Relaxed structures: amorphous La75Zr25 oxynitride with 8% N

A learned potential made each cell by melting and quenching, and DFT then relaxed it at 0 K.

A cell of the glass, with its volume free (La29N5O56Zr10), relaxed in r2SCAN+rVV10:
100
Lattice="11.7601 0 0 0 11.7601 0 0 0 11.7601" pbc="T T T"
O 0.41 8.183 0.132
O 8.806 10.507 0.309
O 4.606 7.146 0.528
O 5.282 10.192 0.491
La 4.14 4.878 0.565
N 8.395 4.333 0.779
O 9.297 7.148 0.947
O 0.162 0.595 1.063
La 6.678 8.073 1.06
O 0.343 3.522 1.435
La 0.485 6.28 1.45
Zr 7.352 2.654 1.568
O 9.232 1.649 1.682
La 0.705 10.03 1.677
N 5.567 3.76 2
O 3.645 1.339 2.204
Zr 1.616 1.653 2.156
O 2.65 5.657 2.24
Zr 8.825 5.674 2.188
La 8.813 11.202 2.665
O 7.049 6.513 2.794
La 5.198 10.993 2.801
O 6.842 0.908 2.936
O 1.445 8.141 2.898
O 7.108 9.544 2.887
O 10.682 5.617 3.116
O 1.714 11.497 3.203
La 10.44 3.106 3.334
O 10.766 10.102 3.309
O 8.026 3.751 3.384
Zr 3.272 7.062 3.583
Zr 6.165 4.686 3.666
O 4.286 8.835 3.652
N 1.078 2.476 3.972
O 9.588 1.166 4.489
O 4.811 6.041 4.552
La 11.367 8.12 4.749
La 3.596 1.967 4.778
La 11.657 0.175 4.925
La 7.001 8.074 4.862
La 2.635 10.112 4.983
O 4.653 11.68 5.043
O 5.627 3.248 5.057
La 7.375 1.447 5.216
O 2.203 7.089 5.243
O 7.612 5.651 5.398
O 10.274 4.147 5.822
O 9.157 7.898 5.803
La 0.929 4.729 5.855
O 2.086 0.522 5.967
N 0.347 9.823 6.01
N 7.482 10.923 6.024
O 11.404 6.504 6.509
Zr 9.412 5.912 6.611
La 6.195 4.733 6.853
O 5.788 8.144 6.852
O 3.268 2.755 7.044
O 3.206 9.785 7.132
O 7.558 2.843 7.244
O 11.42 0.756 7.311
La 3.491 7.475 7.343
La 5.439 10.602 7.309
La 9.181 10.35 7.364
Zr 1.58 1.532 7.574
O 2.127 5.633 7.677
O 0.712 3.352 7.819
La 10.111 2.765 7.91
O 7.769 6.082 8.076
La 0.908 9.977 8.244
O 10.139 5.127 8.415
O 4.993 5.938 8.598
O 7.576 9.352 8.585
Zr 6.548 7.584 8.815
La 3.348 4.147 8.914
O 10.83 8.455 8.874
La 0.349 6.448 9.026
O 2.115 0.402 9.126
O 2.081 8.129 9.177
O 8.454 0.231 9.253
O 5.417 0.21 9.395
La 6.811 2.112 9.364
O 5.048 8.862 9.484
O 8.864 3.005 9.928
O 11.588 2.053 10.23
O 4.817 3.153 10.478
La 8.876 5.313 10.467
La 6.898 10.569 10.506
O 11.382 10.883 10.467
O 7.523 7.572 10.625
O 2.107 4.897 10.781
Zr 1.08 0.416 10.894
O 11.202 5.298 11.049
La 10.087 8.809 10.999
La 3.431 8.808 11.067
La 9.617 0.997 11.217
Zr 0.594 3.609 11.271
La 4.352 1.087 11.601
O 6.874 1.355 11.718
O 2.171 2.143 11.691
O 2.456 10.932 11.746

A cell of the glass, with its volume free (La29N5O56Zr10), relaxed in r2SCAN+rVV10:
100
Lattice="11.7317 0 0 0 11.7317 0 0 0 11.7317" pbc="T T T"
Zr 0.537 8.867 0.021
La 3.357 10.554 0.002
La 10.752 0.039 0.086
La 2.456 6.026 0.139
O 7.027 7.075 0.097
La 1.844 2.481 0.205
La 5.707 5.226 0.683
O 7.632 9.729 0.694
Zr 7.958 2.433 0.869
O 10.382 8.881 1.084
O 1.264 10.457 1.178
O 3.669 1.235 1.273
O 5.819 2.944 1.504
O 0.927 7.282 1.525
O 8.771 0.39 1.597
O 3.919 6.949 1.569
O 0.238 1.799 1.706
O 2.052 4.195 1.835
La 5.925 8.37 2.049
O 4.383 10.18 1.957
O 10.044 5.615 2.169
Zr 8.948 10.002 2.232
La 5.696 0.327 2.456
Zr 10.864 7.369 2.617
O 8.478 3.002 2.718
O 6.396 6.186 2.653
O 10.688 10.904 3.121
La 1.134 0.195 3.2
O 7.15 10.277 3.245
La 4.028 3.561 3.316
La 0.278 3.73 3.257
La 2.541 7.907 3.256
O 9.246 8.4 3.513
La 8.042 5.169 3.806
La 9.186 1.036 3.918
O 5.122 1.603 4.208
O 2.21 2.362 4.243
O 3.044 5.846 4.343
N 0.258 7.44 4.277
O 4.849 8.505 4.42
O 1.641 10.127 4.548
O 11.174 1.862 4.583
O 5.865 4.289 4.734
La 10.916 9.506 5.279
O 8.99 10.894 5.305
O 7.245 6.873 5.443
La 7.207 9.265 5.403
La 4.97 6.419 5.595
O 0.71 4.11 5.663
O 9.431 4.971 5.664
La 3.557 10.111 5.848
O 8.271 1.877 6.041
La 6.047 2.56 6.092
La 1.287 6.296 6.057
Zr 2.12 2.615 6.313
La 10.389 3.132 6.501
O 3.027 7.848 6.54
O 5.724 10.803 6.529
O 2.904 0.816 6.828
O 3.661 3.794 6.759
O 8.91 8.759 7.026
La 8.443 6.304 7.304
O 11.17 10.615 7.371
La 8.831 11.583 7.506
O 11.298 6.938 7.72
O 6.77 4.343 7.834
O 0.687 2.447 7.904
O 5.621 7.116 8.084
O 3.049 10.222 8.297
O 9.777 1.799 8.429
La 4.852 0.081 8.495
La 1.141 11.654 8.554
O 7.104 0.414 8.93
O 10.181 4.542 8.917
La 4.53 4.637 8.863
O 2.121 5.916 8.891
La 3.36 8.048 8.86
La 10.279 8.899 8.995
O 5.312 2.476 9.345
La 7.697 2.8 9.335
Zr 0.135 5.778 9.263
O 8.373 7.292 9.558
Zr 11.034 2.735 9.736
Zr 6.371 7.71 9.952
N 5.662 9.665 10.14
O 9.116 10.718 10.051
N 0.18 10.135 10.255
O 3.456 0.781 10.418
O 0.453 1.254 10.467
O 4.723 6.481 10.462
O 0.532 4.178 10.649
O 11.336 7.111 10.624
Zr 7.258 10.909 10.786
O 2.425 8.365 11.092
O 9.633 2.187 11.161
O 3.859 3.912 11.228
Zr 4.856 2.043 11.383
N 7.668 4.145 11.398
La 9.072 6.041 11.508
N 6.578 0.956 11.67

A cell of the glass, with its volume free (La31N5O59Zr10), relaxed in r2SCAN+rVV10:
105
Lattice="11.9847 0 0 0 11.9847 0 0 0 11.9847" pbc="T T T"
La 7.797 8.381 0.027
O 10.8 1.917 0.128
O 0.103 5.465 0.289
Zr 3.809 3.273 0.483
Zr 4.077 9.68 0.698
La 5.115 6.363 0.764
La 1.498 0.678 1.125
O 5.759 3.984 1.308
La 11.185 7.583 1.262
O 3.275 4.91 1.746
O 5.354 10.964 1.678
O 10.538 3.989 2.049
O 2.535 10.592 1.957
O 7.918 1.639 2.102
O 3.56 1.964 2.059
O 7.141 7.046 2.117
O 9.211 9.307 2.06
O 11.281 11.609 2.055
O 4.211 8.12 2.171
La 7.577 11.19 2.213
La 8.231 4.839 2.341
La 1.071 4.37 2.351
La 10.32 1.713 2.696
O 0.666 2.027 2.894
O 0.718 6.518 2.976
O 9.799 6.613 3.015
O 11.896 8.972 3.094
La 2.132 8.44 3.288
La 4.003 11.9 3.438
Zr 8.445 8.06 3.519
La 4.475 3.788 3.682
Zr 10.759 10.484 3.771
O 9.132 11.762 3.925
O 7.043 9.574 3.953
O 6.843 3.922 4.113
La 5.306 8.088 4.398
O 2.149 4.073 4.566
O 3.795 9.898 4.732
La 7.672 1.892 4.8
O 4.569 5.895 4.802
La 11.496 6.936 4.936
N 5.485 0.902 5.01
O 9.831 8.822 4.963
N 10.281 2.267 5.14
O 7.599 6.932 5.066
La 0.864 2.203 5.246
O 11.913 11.207 5.252
O 2.648 0.767 5.358
N 1.605 7.742 5.609
La 6.474 5.163 6.28
La 2.74 5.69 6.312
La 1.996 10.308 6.34
O 4.416 3.507 6.455
Zr 4.158 1.479 6.568
O 11.63 4.782 6.572
La 5.986 10.827 6.56
O 5.971 8.566 6.744
N 8.103 3.389 6.808
Zr 10.179 3.113 6.888
La 8.364 8.208 6.932
O 8.273 10.8 7.418
La 10.673 11.719 7.381
O 0.025 1.853 7.495
O 3.834 11.422 7.471
O 5.927 1.222 7.74
O 4.381 6.06 8.024
O 7.266 6.456 8.021
O 10.179 6.793 8.038
O 0.521 10.27 8.165
O 9.513 1.608 8.272
Zr 7.573 2.145 8.422
Zr 11.822 5.539 8.465
O 3.2 1.945 8.6
O 1.695 4.644 8.86
O 5.968 10.374 9.036
La 4.458 3.963 9.075
La 5.631 7.839 9.11
O 0.605 7.199 9.422
O 8.12 8.73 9.509
Zr 7.906 10.813 9.54
O 10.012 10.887 9.517
La 1.063 2.238 9.558
O 6.89 3.62 9.567
La 10.613 8.536 9.611
La 4.681 0.242 9.723
O 10.898 4.276 9.718
La 8.423 5.533 9.841
O 7.289 0.772 10.063
La 1.554 9.933 10.316
O 0.764 0.162 10.859
O 6.646 6.505 10.879
La 1.923 6.092 10.999
O 4.843 2.235 11.084
O 3.957 4.965 11.09
O 3.413 10.975 11.21
O 9.698 7.199 11.339
O 5.495 8.706 11.629
O 11.637 9.415 11.578
O 2.667 8.197 11.674
O 8.22 10.717 11.695
La 10.515 11.539 11.718
La 7.115 2.448 11.934
O 1.876 2.888 11.881
Zr 10.625 3.911 11.958
N 8.673 4.233 11.977

A cell of the glass, with its volume free (La29N5O56Zr10), relaxed in r2SCAN+rVV10:
100
Lattice="11.9892 0 0 0 11.9892 0 0 0 11.9892" pbc="T T T"
La 7.373 0.096 0.045
La 1.989 2.325 0.283
O 5.405 10.547 0.257
O 11.624 1.664 0.675
La 10.794 7.879 0.668
La 4.646 5.581 0.874
O 8.525 7.418 0.925
O 9.757 3.814 1.163
N 5.706 7.919 1.186
O 11.623 9.943 1.242
N 3.248 0.183 1.375
O 9.421 11.831 1.56
Zr 1.637 10.869 1.664
O 6.84 1.472 1.834
N 6.922 5.396 1.968
Zr 4.767 9.555 1.996
La 11.817 4.328 2.342
O 11.701 6.612 2.296
O 2.857 5.814 2.445
O 2.786 9.328 2.487
La 9.009 1.873 2.589
O 4.8 3.71 2.577
Zr 7.235 7.411 2.575
O 1.765 2.973 2.655
La 4.737 1.272 2.783
O 0.515 11.859 3.045
O 8.491 8.99 3.301
La 10.491 10.5 3.297
O 5.221 11.021 3.453
Zr 3.062 4.202 3.716
Zr 6.363 4.551 3.68
La 1.514 7.331 3.7
O 5.657 8.471 3.689
O 10.745 3.008 4.038
O 8.738 0.017 4.399
O 0.123 9.088 4.448
O 7.554 3.169 4.549
O 7.024 6.356 4.492
La 0.965 1.437 4.677
O 3.509 2.368 4.729
La 7.099 10.149 4.684
O 1.527 5.004 4.818
O 4.69 5.075 4.891
O 3.3 7.731 5.225
La 3.589 10.16 5.274
Zr 5.208 7.142 5.351
La 9.458 3.995 5.747
O 1.953 11.622 5.807
O 11.125 0.024 6.04
La 5.518 2.351 6.347
O 5.446 9.192 6.294
Zr 9.086 0.257 6.384
O 4.694 0.028 6.629
La 0.29 9.942 6.566
O 8.314 10.374 6.733
O 7.306 0.995 7.066
O 0.99 2.119 7.111
O 9.83 2.216 7.119
La 2.181 4.316 7.165
O 5.509 6.607 7.218
O 9.18 5.628 7.276
O 2.319 9.271 7.567
O 3.801 2.601 7.789
La 2.786 0.464 7.998
Zr 11.492 1.111 8.072
O 6.666 3.603 8.125
La 6.117 11.117 8.197
O 11.132 8.663 8.301
La 7.186 5.861 8.529
La 4.181 8.132 8.46
O 9.677 11.936 8.513
O 0.625 5.122 8.589
O 0.595 11.488 8.567
O 3.446 5.234 8.841
La 9.119 9.552 8.812
La 10.698 6.272 8.961
La 8.29 2.132 9.102
O 6.52 8.885 9.092
O 4.015 10.715 9.377
La 4.687 3.437 9.835
La 1.214 9.283 9.833
O 6.535 0.782 9.944
O 11.458 1.867 9.902
O 8.715 7.18 10.033
O 9.486 4.234 10.156
O 2.919 7.832 10.333
O 3.32 1.312 10.46
La 1.874 5.695 10.561
O 6.233 5.307 10.775
O 11.966 7.386 10.793
O 8.783 10.25 11.056
O 9.078 1.598 11.333
La 7.026 8.552 11.309
Zr 3.644 11.512 11.27
Zr 10.7 3.073 11.389
N 1.705 10.871 11.544
N 3.343 4.1 11.608
La 10.83 11.786 11.655
O 0.308 4.228 11.894
La 8.213 5.256 11.973

A cell of the glass, with its volume free (La31N5O59Zr10), relaxed in r2SCAN+rVV10:
105
Lattice="11.8819 0 0 0 11.8819 0 0 0 11.8819" pbc="T T T"
O 5.233 3.518 0.092
Zr 5.675 7.045 0.233
O 4.293 8.545 0.152
O 1.334 1.277 0.264
O 7.586 1.947 0.335
La 3.02 4.076 0.409
O 7.284 8.36 0.452
O 8.349 10.942 0.576
La 11.504 6.003 0.698
O 10.34 1.558 1.036
Zr 9.284 9.078 0.996
O 4.369 0.508 1.071
La 5.756 10.408 1.067
O 2.016 10.542 1.35
La 7.356 4.165 1.402
O 2.069 6.08 1.362
O 10.945 10.181 1.42
O 0.249 3.736 1.466
Zr 8.432 0.778 1.804
Zr 2.452 0.569 1.944
O 9.468 5.394 1.89
O 5.386 6.34 2.056
La 2.783 8.416 2.08
O 3.004 2.699 2.375
O 6.81 0.053 2.8
O 9.301 8.325 2.865
O 4.77 9.38 2.856
O 8.406 2.575 3.052
La 10.91 2.309 3.211
O 0.733 0.529 3.266
La 1.662 4.776 3.304
O 11.843 6.502 3.284
O 9.726 0.202 3.35
La 5.107 1.79 3.437
O 5.995 4.02 3.39
Zr 9.741 6.363 3.617
La 11.29 10.424 3.661
O 3.452 0.118 3.774
Zr 5.404 5.929 4.088
O 1.998 9.018 4.325
N 7.724 6.21 4.402
O 3.348 5.775 4.512
O 0.877 3.101 4.655
La 7.565 8.658 4.674
O 10.115 4.628 4.876
La 7.716 3.799 5.022
La 4.179 9.976 5.041
O 5.368 7.764 5.121
O 9.352 10.114 5.217
La 8.397 0.297 5.387
La 1.876 0.994 5.366
O 6.615 1.838 5.461
O 10.325 7.535 5.5
O 3.868 2.318 5.621
La 0.763 7.446 5.593
O 10.416 1.85 5.736
O 5.546 4.943 5.996
Zr 11.404 3.606 6.197
O 6.254 10.754 6.199
La 3.154 4.303 6.524
O 0.819 5.32 6.515
O 0.335 11.202 6.467
O 3.425 11.619 6.816
La 9.129 6.057 6.919
O 7.704 8.084 7.02
La 5.222 1.206 7.18
La 5.572 6.882 7.283
La 9.857 9.453 7.385
N 1.149 2.69 7.574
O 9.054 11.742 7.677
O 0.458 8.39 7.757
N 10.221 4.051 7.857
O 3.92 8.792 7.871
La 11.154 0.825 7.967
La 1.901 10.259 8.019
O 3.729 5.687 8.351
O 7.47 5.327 8.511
La 6.083 9.806 8.486
O 10.209 7.132 8.728
La 0.261 4.964 8.987
N 4.147 2.476 9.054
Zr 2.161 2.077 9.222
O 7.185 1.898 9.265
O 8.229 9.527 9.325
O 1.37 0.245 9.362
O 10.944 10.32 9.52
La 8.8 3.482 9.646
La 5.437 4.593 9.703
O 5.819 7.598 9.709
Zr 11.586 8.282 9.849
La 3.198 7.583 9.952
O 10.46 1.6 10.146
La 8.219 7.307 10.107
La 8.549 11.691 10.111
O 1.522 9.292 10.308
O 6.09 11.168 10.337
O 0.86 6.665 10.42
O 1.408 3.466 10.517
La 5.493 1.454 11.002
O 10.681 4.341 10.955
O 4.186 5.872 11.187
O 7.077 5.574 11.387
N 10.282 7.959 11.498
La 0.439 11.039 11.509
Zr 11.565 2.587 11.722

A cell of the glass, with its volume free (La29N5O56Zr10), relaxed in r2SCAN+rVV10:
100
Lattice="11.7795 0 0 0 11.7795 0 0 0 11.7795" pbc="T T T"
La 5.228 4.642 0.11
La 9.934 4.779 0.207
O 5.904 6.965 0.533
La 8.04 1.92 0.565
O 11.5 8.758 0.6
O 9.139 11.631 0.83
O 8.781 6.757 1.247
La 4.718 9.047 1.219
La 1.927 3.374 1.337
La 9.027 9.361 1.349
O 0.124 4.837 1.447
La 1.173 7.066 1.436
O 3.663 11.245 1.381
O 6.128 1.477 1.889
O 0.544 11.416 1.951
O 9.513 2.981 2.236
O 6.232 4.75 2.332
Zr 7.062 6.607 2.268
O 6.972 8.759 2.423
La 10.356 0.69 2.794
O 3.869 3.224 2.76
O 2.594 5.712 2.873
O 2.034 8.747 2.991
O 0.659 2.257 3.18
O 10.436 9.823 3.246
La 4.335 0.722 3.293
O 5.129 7.051 3.343
Zr 4.402 5.012 3.616
O 11.642 6.683 3.576
Zr 0.749 10.191 3.557
La 7.331 2.881 3.678
La 11.146 4.335 3.73
O 7.848 6.864 4.221
N 5.399 10.405 4.367
O 2.276 11.446 4.398
Zr 6.216 8.523 4.477
La 10.037 7.964 4.586
O 11.429 0.034 4.827
O 8.566 1.104 4.764
La 1.903 6.95 4.846
O 9.134 3.979 4.901
O 5.995 4.4 4.918
Zr 1.15 1.4 4.991
O 5.687 1.691 5.077
O 0.553 9.012 5.361
N 3.492 4.88 5.604
O 7.883 9.294 5.589
O 0.239 3.119 5.663
O 2.882 2.123 5.783
La 3.496 9.882 5.776
O 4.919 8.013 6.01
La 6.805 11.579 5.984
O 0.638 5.63 6.145
Zr 4.794 3.169 6.219
La 7.881 5.354 6.243
La 9.913 2.152 6.415
Zr 1.918 4.051 6.765
O 9.59 7.169 6.752
O 4.658 11.481 7.129
O 0.581 0.895 7.21
La 0.07 10.405 7.281
O 6.353 3.789 7.379
Zr 8.214 8.659 7.463
O 9.343 4.144 7.722
O 2.278 10.208 7.692
La 4.792 6.02 7.8
La 2.832 0.802 8.084
N 3.55 3.176 8.095
O 7.134 7.099 8.103
La 11.136 5.722 8.156
O 9.752 9.677 8.219
O 6.986 10.183 8.152
O 9.091 1.132 8.29
N 2.432 5.595 8.477
O 0.655 3.599 8.55
O 0.649 7.697 9.112
La 4.759 9.92 9.124
O 4.131 7.763 9.174
La 7.633 3.233 9.257
La 11.343 1.678 9.64
Zr 2.438 3.863 9.774
O 5.761 5.26 9.787
La 8.219 11.263 9.824
Zr 2.4 7.073 9.889
O 11.733 11.07 9.978
O 9.883 6.329 10.146
O 3.26 11.553 10.126
La 10.761 8.715 10.236
N 6.862 1.304 10.427
La 7.475 6.839 10.512
O 9.721 2.77 10.771
O 8.502 9 10.828
O 1.185 2.549 11.005
O 5.652 10.189 11.214
O 3.749 2.999 11.275
O 2.401 5.495 11.282
La 4.823 0.791 11.53
O 7.608 4.367 11.517
O 2.635 8.481 11.642
La 1.565 10.657 11.764
